Relaxed structures from a DFT study of interstitial Na at the intrinsic stacking fault on (111) in Ge (Fd-3m)

They can include metastable forms, forms that only their symmetry keeps from distorting, and reference structures, such as a clean host or a free molecule. Many lattices were held, and may come from another functional. Learned potentials proposed many of the starting structures, and made any amorphous part.

A periodic cell with the fault and a point defect at one site (192 Ge and 1 Na atoms, charge +1), relaxed in r2SCAN:
193
Lattice="12.0491 -6.9566 0 0 13.9131 0 0 0 26.2725" pbc="T T T"
Ge 10.039 -3.479 2.443
Ge 0.002 0.001 2.439
Ge 4.015 -0.001 2.443
Ge 8.029 0.001 2.439
Ge 12.048 -0.001 2.443
Ge 2.007 3.478 2.443
Ge 6.023 3.478 2.443
Ge 10.04 3.478 2.443
Ge 4.015 6.953 2.439
Ge 8.032 6.956 2.442
Ge 2.007 10.434 2.443
Ge 6.023 10.434 2.443
Ge 8.032 -4.638 3.259
Ge 2.008 -1.159 3.258
Ge 6.024 -1.159 3.258
Ge 10.036 -1.157 3.253
Ge 0 2.319 3.259
Ge 4.016 2.319 3.259
Ge 8.032 2.319 3.258
Ge 2.008 5.797 3.258
Ge 6.024 5.797 3.258
Ge 10.044 5.799 3.252
Ge -0.001 9.275 3.259
Ge 4.016 9.271 3.253
Ge 8.032 -4.638 5.717
Ge 12.047 -4.64 5.718
Ge 6.026 -1.161 5.718
Ge 10.031 -1.155 5.709
Ge 4.016 2.319 5.719
Ge 8.034 2.317 5.717
Ge 2.008 5.799 5.718
Ge 6.024 5.8 5.717
Ge 10.05 5.802 5.709
Ge 0 9.275 5.717
Ge 4.016 9.264 5.709
Ge 2.005 12.752 5.718
Ge 10.04 -5.796 6.536
Ge 8.032 -2.32 6.536
Ge 12.041 -2.314 6.513
Ge 2.009 1.16 6.535
Ge 6.024 1.16 6.534
Ge 10.042 1.161 6.536
Ge 4.017 4.637 6.534
Ge 8.042 4.643 6.512
Ge 2.006 8.116 6.536
Ge 6.026 8.116 6.536
Ge 0.001 11.592 6.536
Ge 4.016 11.584 6.513
Ge 10.044 -5.791 8.993
Ge 8.025 -2.319 8.993
Ge 11.982 -2.281 8.964
Ge 1.993 1.151 8.994
Ge 6.038 1.151 8.993
Ge 10.036 1.165 8.993
Ge 4.016 4.654 8.993
Ge 8.101 4.677 8.962
Ge 2.004 8.109 8.993
Ge 6.027 8.109 8.993
Ge 4.016 11.517 8.963
Ge 0.007 11.594 8.993
Ge 10.023 -3.479 9.827
Ge 4.017 -0.104 9.789
Ge 8.041 -0.005 9.828
Ge 12.041 0.016 9.827
Ge 1.919 3.531 9.79
Ge 6.117 3.532 9.788
Ge 10.059 3.477 9.827
Ge 4.016 6.966 9.828
Ge 8.04 6.973 9.827
Ge 12.041 6.952 9.828
Ge 1.998 10.42 9.827
Ge 6.034 10.42 9.827
Na 4.023 2.324 11.064
Ge 10.024 -3.479 12.302
Ge 4.017 -0.104 12.336
Ge 8.041 -0.005 12.302
Ge 12.042 0.016 12.302
Ge 1.918 3.531 12.336
Ge 6.117 3.532 12.337
Ge 10.059 3.477 12.302
Ge 4.017 6.966 12.302
Ge 8.041 6.973 12.302
Ge 12.041 6.952 12.302
Ge 1.999 10.421 12.302
Ge 6.035 10.42 12.302
Ge 10.044 -5.791 13.14
Ge 8.025 -2.319 13.14
Ge 1.994 1.151 13.137
Ge 6.038 1.151 13.138
Ge 10.036 1.165 13.14
Ge 4.016 4.653 13.138
Ge 2.004 8.109 13.14
Ge 6.027 8.109 13.14
Ge 0.007 11.594 13.14
Ge 11.982 -2.281 13.169
Ge 8.1 4.677 13.17
Ge 4.016 11.517 13.169
Ge 10.041 -5.795 15.615
Ge 8.03 -2.319 15.616
Ge 12.039 -2.313 15.639
Ge 2.007 1.159 15.615
Ge 6.025 1.159 15.615
Ge 10.039 1.162 15.616
Ge 4.016 4.639 15.615
Ge 8.042 4.643 15.639
Ge 2.006 8.114 15.616
Ge 6.025 8.114 15.615
Ge 0.002 11.594 15.615
Ge 4.016 11.584 15.638
Ge 10.034 -3.48 16.444
Ge -0.001 0 16.435
Ge 4.017 0 16.433
Ge 8.034 0 16.436
Ge 12.047 0.008 16.445
Ge 2.008 3.479 16.433
Ge 6.026 3.479 16.433
Ge 10.048 3.477 16.444
Ge 4.016 6.959 16.436
Ge 8.035 6.964 16.445
Ge 2.004 10.43 16.444
Ge 6.03 10.43 16.444
Ge 10.037 -3.479 18.899
Ge -0.001 0 18.892
Ge 4.015 -0.001 18.891
Ge 8.031 0 18.893
Ge 12.047 0.002 18.899
Ge 2.006 3.478 18.891
Ge 6.024 3.478 18.891
Ge 10.042 3.477 18.899
Ge 4.015 6.955 18.893
Ge 8.032 6.959 18.899
Ge 2.005 10.433 18.899
Ge 6.025 10.432 18.899
Ge 8.032 -4.638 19.717
Ge 2.008 -1.16 19.708
Ge 6.024 -1.16 19.708
Ge 10.039 -1.159 19.711
Ge -0.001 2.319 19.708
Ge 4.016 2.319 19.705
Ge 8.032 2.319 19.708
Ge 2.007 5.797 19.708
Ge 6.024 5.797 19.708
Ge 10.041 5.798 19.71
Ge -0.001 9.275 19.717
Ge 4.015 9.274 19.71
Ge 2.007 -1.16 22.167
Ge 6.023 -1.16 22.167
Ge 10.039 -1.16 22.169
Ge -0.001 2.318 22.167
Ge 4.015 2.318 22.164
Ge 8.031 2.318 22.167
Ge 12.048 2.318 22.173
Ge 2.007 5.796 22.167
Ge 6.023 5.796 22.167
Ge 10.04 5.797 22.169
Ge 4.015 9.274 22.169
Ge 8.031 9.275 22.173
Ge 10.041 -5.797 22.985
Ge 4.015 -2.319 22.983
Ge 8.031 -2.318 22.985
Ge 2.008 1.16 22.982
Ge 6.023 1.16 22.982
Ge 10.039 1.159 22.985
Ge -0.001 4.637 22.983
Ge 4.015 4.636 22.981
Ge 8.032 4.637 22.983
Ge 2.008 8.115 22.985
Ge 6.023 8.115 22.984
Ge 0 11.595 22.985
Ge 10.04 -5.798 25.442
Ge 8.031 -2.319 25.442
Ge 12.047 -2.32 25.442
Ge 2.008 1.159 25.44
Ge 6.022 1.159 25.44
Ge 10.039 1.159 25.442
Ge 4.015 4.636 25.439
Ge 8.031 4.637 25.441
Ge 12.048 4.637 25.442
Ge 2.007 8.115 25.442
Ge 6.023 8.115 25.442
Ge 4.014 11.594 25.441
Ge 6.023 -3.479 26.257
Ge 10.04 -3.479 26.257
Ge 0.001 0.001 26.255
Ge 4.015 0 26.257
Ge 8.03 0.001 26.255
Ge 12.048 -0.001 26.257
Ge 2.007 3.478 26.257
Ge 6.023 3.478 26.256
Ge 10.04 3.478 26.257
Ge 4.015 6.954 26.254
Ge 8.032 6.956 26.257
Ge 2.007 10.434 26.257

A periodic cell with the fault and a point defect at one site (192 Ge and 1 Na atoms, charge +1), relaxed in r2SCAN:
193
Lattice="12.0491 -6.9566 0 0 13.9131 0 0 0 26.2725" pbc="T T T"
Ge 10.036 -3.477 2.434
Ge 4.014 -0.026 2.418
Ge 8.033 -0.002 2.436
Ge 12.043 0.002 2.434
Ge 1.984 3.491 2.418
Ge 6.045 3.49 2.418
Ge 10.043 3.479 2.433
Ge 4.015 6.959 2.435
Ge 8.035 6.958 2.433
Ge 12.045 6.954 2.435
Ge 2.006 10.43 2.434
Ge 6.023 10.43 2.434
Ge 4.015 2.319 3.145
Ge 8.032 -4.638 3.255
Ge 12.041 -4.64 3.251
Ge 6.028 -1.165 3.251
Ge 10.041 -1.161 3.257
Ge 8.039 2.317 3.25
Ge 12.048 2.319 3.255
Ge 2.005 5.804 3.25
Ge 6.026 5.804 3.25
Ge 10.039 5.796 3.256
Ge 4.015 9.276 3.256
Ge 2.002 12.748 3.251
Ge 4.016 2.319 5.575
Ge 8.032 -4.638 5.715
Ge 12.029 -4.632 5.71
Ge 6.028 -1.18 5.709
Ge 10.042 -1.161 5.716
Ge 8.052 2.325 5.709
Ge 1.992 5.811 5.709
Ge 6.039 5.811 5.709
Ge 10.038 5.796 5.715
Ge -0.001 9.275 5.715
Ge 4.016 9.277 5.715
Ge 2.003 12.734 5.71
Ge 8.04 -2.323 6.538
Ge 12.048 -2.318 6.541
Ge 1.972 1.138 6.513
Ge 6.063 1.137 6.512
Ge 10.048 1.155 6.538
Ge 8.034 4.639 6.541
Ge 12.041 4.634 6.538
Ge 4.016 4.682 6.512
Ge 2.008 8.125 6.537
Ge 6.024 8.125 6.538
Ge 10.033 8.111 6.538
Ge 4.016 11.593 6.541
Na 4.025 2.324 8.189
Ge 8.042 -2.343 8.995
Ge 12.032 -2.31 8.998
Ge 1.891 1.091 9.049
Ge 6.151 1.088 9.049
Ge 10.067 1.164 8.995
Ge 8.05 4.648 8.998
Ge 12.04 4.615 8.995
Ge 4.017 4.782 9.049
Ge 1.992 8.136 8.995
Ge 6.042 8.136 8.995
Ge 10.017 8.12 8.995
Ge 4.016 11.575 8.998
Ge 6.031 -3.471 9.837
Ge 10.044 -3.487 9.837
Ge 10.04 3.471 9.837
Ge 0.01 6.959 9.836
Ge 8.025 6.959 9.837
Ge 2.002 10.442 9.837
Ge 8.129 -0.054 9.87
Ge 4.02 -0.041 9.858
Ge 1.975 3.502 9.858
Ge 6.062 3.5 9.859
Ge 11.96 6.905 9.868
Ge 4.017 7.067 9.87
Ge 6.026 -3.477 12.312
Ge 10.042 -3.48 12.312
Ge 4.017 -0.008 12.327
Ge 8.045 -0.007 12.338
Ge 2.002 3.482 12.327
Ge 6.032 3.482 12.328
Ge 10.041 3.477 12.312
Ge 0.002 6.957 12.312
Ge 4.017 6.97 12.338
Ge 8.031 6.957 12.312
Ge 12.039 6.951 12.336
Ge 2.008 10.437 12.312
Ge 8.033 -2.328 13.146
Ge 12.042 -2.315 13.144
Ge 2.005 1.158 13.136
Ge 6.026 1.157 13.136
Ge 10.048 1.162 13.146
Ge 4.015 4.64 13.136
Ge 8.039 4.641 13.144
Ge 12.047 4.629 13.145
Ge 2.001 8.121 13.146
Ge 6.03 8.121 13.146
Ge 10.033 8.118 13.145
Ge 4.016 11.586 13.144
Ge 10.038 -5.797 15.619
Ge 8.033 -2.322 15.619
Ge 12.046 -2.318 15.618
Ge 2.006 1.158 15.613
Ge 6.026 1.158 15.613
Ge 10.043 1.16 15.619
Ge 4.016 4.639 15.612
Ge 8.035 4.638 15.618
Ge 2.005 8.117 15.619
Ge 6.026 8.117 15.619
Ge -0.001 11.592 15.618
Ge 4.016 11.591 15.618
Ge 6.025 -3.479 16.438
Ge 10.041 -3.479 16.438
Ge -0.001 -0.001 16.432
Ge 4.017 -0.001 16.43
Ge 8.034 -0.001 16.432
Ge 2.008 3.479 16.43
Ge 6.025 3.478 16.43
Ge 10.042 3.478 16.438
Ge 0 6.957 16.438
Ge 4.017 6.958 16.431
Ge 8.033 6.956 16.438
Ge 2.008 10.435 16.438
Ge 10.04 -3.479 18.892
Ge 0 0 18.887
Ge 4.015 0 18.887
Ge 8.031 0 18.887
Ge 12.047 -0.001 18.892
Ge 2.007 3.478 18.887
Ge 6.023 3.478 18.887
Ge 10.04 3.478 18.892
Ge 4.015 6.955 18.887
Ge 8.032 6.956 18.892
Ge 2.007 10.434 18.892
Ge 6.023 10.434 18.892
Ge 8.032 -4.638 19.706
Ge 2.008 -1.159 19.702
Ge 6.024 -1.159 19.702
Ge 10.038 -1.159 19.703
Ge 0 2.319 19.702
Ge 4.015 2.319 19.702
Ge 8.032 2.319 19.702
Ge 2.008 5.797 19.702
Ge 6.023 5.797 19.702
Ge 10.042 5.798 19.703
Ge -0.001 9.275 19.706
Ge 4.015 9.273 19.703
Ge 8.031 -4.638 22.163
Ge 2.007 -1.16 22.16
Ge 6.023 -1.16 22.16
Ge 10.037 -1.158 22.16
Ge -0.001 2.319 22.16
Ge 4.015 2.319 22.16
Ge 8.031 2.319 22.16
Ge 12.047 2.319 22.163
Ge 2.006 5.797 22.16
Ge 6.023 5.797 22.159
Ge 10.042 5.798 22.159
Ge 4.014 9.272 22.159
Ge 10.041 -5.796 22.976
Ge 8.031 -2.318 22.976
Ge 12.046 -2.317 22.971
Ge 2.007 1.16 22.975
Ge 6.024 1.16 22.975
Ge 10.039 1.16 22.976
Ge 4.015 4.638 22.974
Ge 8.034 4.64 22.97
Ge 2.007 8.115 22.976
Ge 6.024 8.115 22.976
Ge 0 11.595 22.976
Ge 4.015 11.592 22.971
Ge 10.04 -5.796 25.433
Ge 8.03 -2.319 25.434
Ge 12.041 -2.316 25.427
Ge 2.005 1.158 25.432
Ge 6.025 1.158 25.432
Ge 10.038 1.16 25.433
Ge 4.014 4.639 25.432
Ge 8.037 4.641 25.426
Ge 2.006 8.115 25.433
Ge 6.023 8.114 25.433
Ge -0.001 11.594 25.433
Ge 4.014 11.587 25.427
Ge 10.038 -3.477 26.249
Ge 4.015 -0.007 26.236
Ge 12.046 0.001 26.248
Ge 2.001 3.482 26.236
Ge 6.03 3.482 26.235
Ge 10.041 3.479 26.248
Ge 4.015 6.957 26.249
Ge 8.033 6.958 26.248
Ge 12.047 6.956 26.25
Ge 2.007 10.433 26.249
Ge 6.023 10.433 26.248
Ge 8.032 -0.001 26.25

A periodic cell with the fault and a point defect at one site (192 Ge and 1 Na atoms, charge +1), relaxed in r2SCAN:
193
Lattice="12.0491 -6.9566 0 0 13.9131 0 0 0 26.2725" pbc="T T T"
Ge 6.03 -3.481 2.43
Ge 10.04 -3.482 2.425
Ge 4.025 -0.008 2.425
Ge 8.028 0.003 2.42
Ge 2.013 3.476 2.43
Ge 6.036 3.475 2.425
Ge 10.046 3.475 2.43
Ge 0.003 6.959 2.425
Ge 4.024 6.96 2.425
Ge 8.049 6.96 2.419
Ge 2.013 10.42 2.42
Ge 0.001 13.905 2.426
Ge 10.037 -1.157 3.223
Ge 0.002 2.314 3.234
Ge 4.026 2.314 3.232
Ge 2.014 5.8 3.233
Ge 6.04 5.8 3.222
Ge 2.014 12.74 3.223
Ge 8.037 -4.639 3.25
Ge 6.03 -1.164 3.25
Ge 8.04 2.317 3.251
Ge 10.047 5.792 3.25
Ge 0.004 9.274 3.251
Ge 4.024 9.274 3.251
Ge 12.023 -4.659 5.688
Ge 8.042 -4.632 5.709
Ge 6.023 -1.163 5.709
Ge 9.957 -1.109 5.676
Ge 4.059 2.297 5.686
Ge 8.036 2.324 5.71
Ge 2.016 5.836 5.686
Ge 6.125 5.849 5.675
Ge 10.056 5.794 5.709
Ge 0.001 9.267 5.709
Ge 4.028 9.267 5.71
Ge 2.015 12.646 5.676
Ge 8.016 -2.324 6.546
Ge 11.938 -2.252 6.491
Ge 2.016 1.021 6.491
Ge 6.047 1.148 6.544
Ge 10.039 1.18 6.546
Ge 8.065 4.632 6.546
Ge 12.04 4.617 6.546
Ge 4.147 4.707 6.489
Ge 2.015 8.133 6.544
Ge 6.04 8.138 6.546
Ge 10.033 8.106 6.544
Ge 4.039 11.573 6.547
Na 2.026 3.482 7.37
Ge 10.045 -5.8 9.001
Ge 8.03 -2.317 9.003
Ge 12.018 -2.301 9.029
Ge 2.013 1.113 9.029
Ge 6.029 1.156 9.001
Ge 10.037 1.16 9.003
Ge 8.046 4.64 9.003
Ge 4.062 4.657 9.03
Ge 2.013 8.113 9.001
Ge 6.038 8.117 9.003
Ge 0.005 11.582 9.003
Ge 4.021 11.582 9.003
Ge 6.031 -3.481 9.829
Ge 10.027 -3.486 9.836
Ge 4.035 -0.017 9.836
Ge 8.035 -0.001 9.83
Ge 6.051 3.47 9.837
Ge 10.047 3.475 9.829
Ge 12.04 6.939 9.836
Ge 0 6.973 9.836
Ge 4.028 6.974 9.836
Ge 8.041 6.955 9.83
Ge 2.014 10.429 9.83
Ge 2.016 3.475 9.976
Ge 6.029 -3.481 12.305
Ge 10.039 -3.485 12.311
Ge 4.028 -0.007 12.311
Ge 8.038 -0.003 12.305
Ge 6.037 3.472 12.311
Ge 10.046 3.475 12.304
Ge 12.047 6.95 12.311
Ge 0.005 6.962 12.31
Ge 4.021 6.962 12.311
Ge 8.037 6.953 12.305
Ge 2.013 10.433 12.305
Ge 2.013 3.475 12.419
Ge 8.033 -2.321 13.133
Ge 12.031 -2.309 13.149
Ge 2.012 1.13 13.15
Ge 6.032 1.154 13.137
Ge 10.042 1.158 13.133
Ge 4.043 4.647 13.15
Ge 8.04 4.636 13.133
Ge 2.012 8.116 13.137
Ge 6.031 8.114 13.133
Ge 10.041 8.111 13.137
Ge 0.003 11.587 13.133
Ge 4.021 11.587 13.133
Ge 8.035 -2.322 15.608
Ge 12.046 -2.319 15.621
Ge 2.012 1.148 15.622
Ge 6.028 1.156 15.611
Ge 10.043 1.157 15.608
Ge 4.027 4.638 15.622
Ge 8.038 4.635 15.608
Ge 2.012 8.113 15.611
Ge 6.03 8.113 15.608
Ge 10.044 8.112 15.611
Ge 0.004 11.589 15.608
Ge 4.02 11.589 15.608
Ge 6.029 -3.482 16.427
Ge 10.041 -3.482 16.431
Ge 4.024 -0.007 16.432
Ge 8.037 -0.003 16.428
Ge 2.013 3.475 16.425
Ge 6.034 3.474 16.432
Ge 10.046 3.475 16.427
Ge 0.003 6.958 16.432
Ge 4.022 6.958 16.432
Ge 8.037 6.953 16.428
Ge 2.013 10.432 16.428
Ge 0.001 13.906 16.432
Ge 10.042 -3.483 18.886
Ge 4.02 -0.005 18.886
Ge 8.036 -0.004 18.884
Ge 2.011 3.474 18.881
Ge 6.029 3.474 18.886
Ge 10.044 3.474 18.883
Ge 0.002 6.954 18.886
Ge 4.019 6.954 18.886
Ge 8.035 6.952 18.884
Ge 2.011 10.431 18.884
Ge 6.027 10.431 18.883
Ge 0.001 13.908 18.886
Ge 6.029 -1.164 19.699
Ge 10.044 -1.163 19.699
Ge 0.003 2.315 19.696
Ge 4.019 2.315 19.696
Ge 8.037 2.314 19.699
Ge 2.012 5.793 19.696
Ge 6.028 5.794 19.699
Ge 10.043 5.793 19.698
Ge 0.003 9.273 19.698
Ge 4.019 9.273 19.699
Ge 8.035 9.271 19.698
Ge 2.011 12.75 19.699
Ge 6.028 -1.164 22.155
Ge 10.044 -1.163 22.156
Ge 0.005 2.315 22.154
Ge 4.019 2.315 22.154
Ge 8.037 2.315 22.156
Ge 2.012 5.792 22.154
Ge 6.028 5.793 22.156
Ge 10.044 5.793 22.155
Ge 0.003 9.272 22.155
Ge 4.02 9.272 22.156
Ge 8.036 9.271 22.155
Ge 2.012 12.749 22.156
Ge 10.046 -5.8 22.967
Ge 8.036 -2.323 22.97
Ge 2.012 1.156 22.97
Ge 6.028 1.156 22.967
Ge 10.045 1.156 22.97
Ge 0.004 4.634 22.97
Ge 4.02 4.634 22.97
Ge 8.037 4.634 22.97
Ge 2.012 8.111 22.967
Ge 6.029 8.113 22.97
Ge 0.004 11.59 22.97
Ge 4.021 11.59 22.97
Ge 10.048 -5.799 25.423
Ge 8.035 -2.321 25.427
Ge 2.012 1.156 25.428
Ge 6.026 1.158 25.423
Ge 10.043 1.157 25.427
Ge 0.004 4.635 25.428
Ge 4.021 4.635 25.428
Ge 8.039 4.635 25.427
Ge 2.012 8.109 25.423
Ge 6.03 8.114 25.427
Ge 0.004 11.589 25.427
Ge 4.02 11.589 25.427
Ge 6.029 -3.481 26.245
Ge 10.044 -3.48 26.24
Ge 4.021 -0.005 26.24
Ge 8.033 -0.001 26.237
Ge 2.013 3.475 26.244
Ge 6.031 3.476 26.24
Ge 10.046 3.475 26.244
Ge 0.003 6.954 26.241
Ge 4.023 6.954 26.24
Ge 8.042 6.956 26.237
Ge 2.013 10.427 26.237
Ge 0.005 13.909 26.241
